Relaxed point defects in IrPd39Ca4La6Al10 (Pmmm)

Each is one defect in a periodic cell, named by the atoms that it adds and removes. Nearby atoms may have rearranged, and its site needn't be the most stable one. Unless it was free, the lattice is the bulk crystal's, which may come from another functional.

One interstitial H atom (Al20Ca8HIr2La12Pd78), relaxed in r2SCAN with the lattice free:
121
Lattice="-0.0011 8.3503 0.0015 0.0012 0.002 11.5581 20.8386 20.8732 0.0058" pbc="T T T"
H 20.356 26.448 0.558
Ca 2.014 4.177 2.016
Ca 2.024 8.369 2.014
La 6.149 8.351 2.03
La 6.148 12.529 2.03
La 10.423 12.528 2.048
La 10.422 16.703 2.049
La 14.694 16.703 2.032
La 14.696 20.879 2.032
Ca 18.832 20.895 2.022
Ca 18.832 25.05 2.019
Pd 0.009 2.089 2.087
Pd 4.09 6.266 2.095
Pd 4.099 10.445 2.096
Pd 8.308 10.44 2.123
Pd 8.309 14.615 2.124
Pd 12.536 14.615 2.123
Pd 12.536 18.791 2.124
Pd 16.748 18.794 2.107
Pd 16.749 22.97 2.097
Pd 0.022 6.316 2.174
Pd 2.054 2.093 4.24
Pd 0.004 4.174 4.238
Pd 2.058 6.268 4.246
Pd 0.005 8.353 4.239
Pd 18.796 22.969 4.243
Pd 18.788 27.142 4.248
Pd 4.1 4.179 4.259
Pd 6.207 6.266 4.272
Pd 4.1 8.354 4.26
Pd 8.308 8.353 4.272
Pd 6.209 10.441 4.273
Pd 10.422 10.441 4.274
Pd 8.308 12.528 4.272
Pd 10.422 14.616 4.275
Pd 12.537 16.704 4.272
Pd 14.639 18.792 4.275
Pd 12.537 20.879 4.273
Pd 16.748 20.88 4.263
Pd 14.638 22.967 4.274
Pd 16.748 25.055 4.262
Al 0.005 2.089 5.777
Al 2.034 4.179 5.775
Al 0.003 6.263 5.769
Al 4.11 6.265 5.779
Al 2.035 8.356 5.776
Al 6.189 8.353 5.775
Al 4.108 10.441 5.775
Al 8.311 10.441 5.775
Al 6.189 12.529 5.775
Al 10.423 12.528 5.774
Al 8.309 14.615 5.775
Al 12.536 14.616 5.774
Al 10.423 16.703 5.775
Al 14.657 16.705 5.775
Al 12.535 18.791 5.775
Al 16.737 18.792 5.782
Al 14.657 20.88 5.776
Al 18.814 20.881 5.778
Al 16.738 22.968 5.775
Al 18.812 25.055 5.781
Pd 2.054 2.091 7.309
Pd 0.003 4.177 7.313
Pd 4.102 4.177 7.289
Pd 2.051 6.266 7.307
Pd 6.21 6.265 7.278
Pd 0.005 8.347 7.307
Pd 4.1 8.354 7.29
Pd 8.31 8.353 7.277
Pd 6.209 10.441 7.277
Pd 8.309 12.528 7.278
Pd 10.423 14.616 7.275
Pd 12.537 16.704 7.278
Pd 10.423 18.791 7.276
Pd 14.635 18.792 7.279
Pd 12.537 20.879 7.279
Pd 16.746 20.881 7.29
Pd 14.637 22.967 7.278
Pd 18.792 22.968 7.311
Pd 16.744 25.055 7.292
Pd 18.796 27.142 7.316
Pd 0.011 2.086 9.444
Pd 8.31 10.441 9.427
Pd 8.31 14.616 9.428
Pd 12.536 14.616 9.428
Pd 12.536 18.792 9.429
Pd 16.745 18.796 9.442
Ca 2.024 4.184 9.519
Pd 0.001 6.271 9.466
Pd 4.097 6.266 9.453
Ca 2.018 8.351 9.525
La 6.152 8.353 9.519
Pd 4.097 10.441 9.453
La 6.15 12.527 9.522
La 10.423 12.529 9.502
La 10.423 16.704 9.503
La 14.693 16.703 9.521
La 14.695 20.88 9.521
Ca 18.835 20.891 9.521
Pd 16.748 22.969 9.456
Ca 18.827 25.051 9.53
Ir 0.015 0.04 11.537
Pd 2.044 2.082 11.544
Ir 0.017 4.065 11.528
Pd 18.737 18.833 11.537
Pd 18.821 22.961 11.55
Pd 4.092 4.18 11.553
Pd 2.029 6.273 11.552
Pd 6.226 6.265 11.553
Pd 4.098 8.347 11.551
Pd 8.319 8.354 11.554
Pd 6.223 10.44 11.555
Pd 10.423 10.442 11.554
Pd 8.318 12.529 11.555
Pd 10.423 14.617 11.555
Pd 12.528 16.706 11.555
Pd 14.625 18.792 11.555
Pd 12.528 20.879 11.556
Pd 16.754 20.89 11.552
Pd 14.62 22.966 11.557
Pd 16.745 25.049 11.557
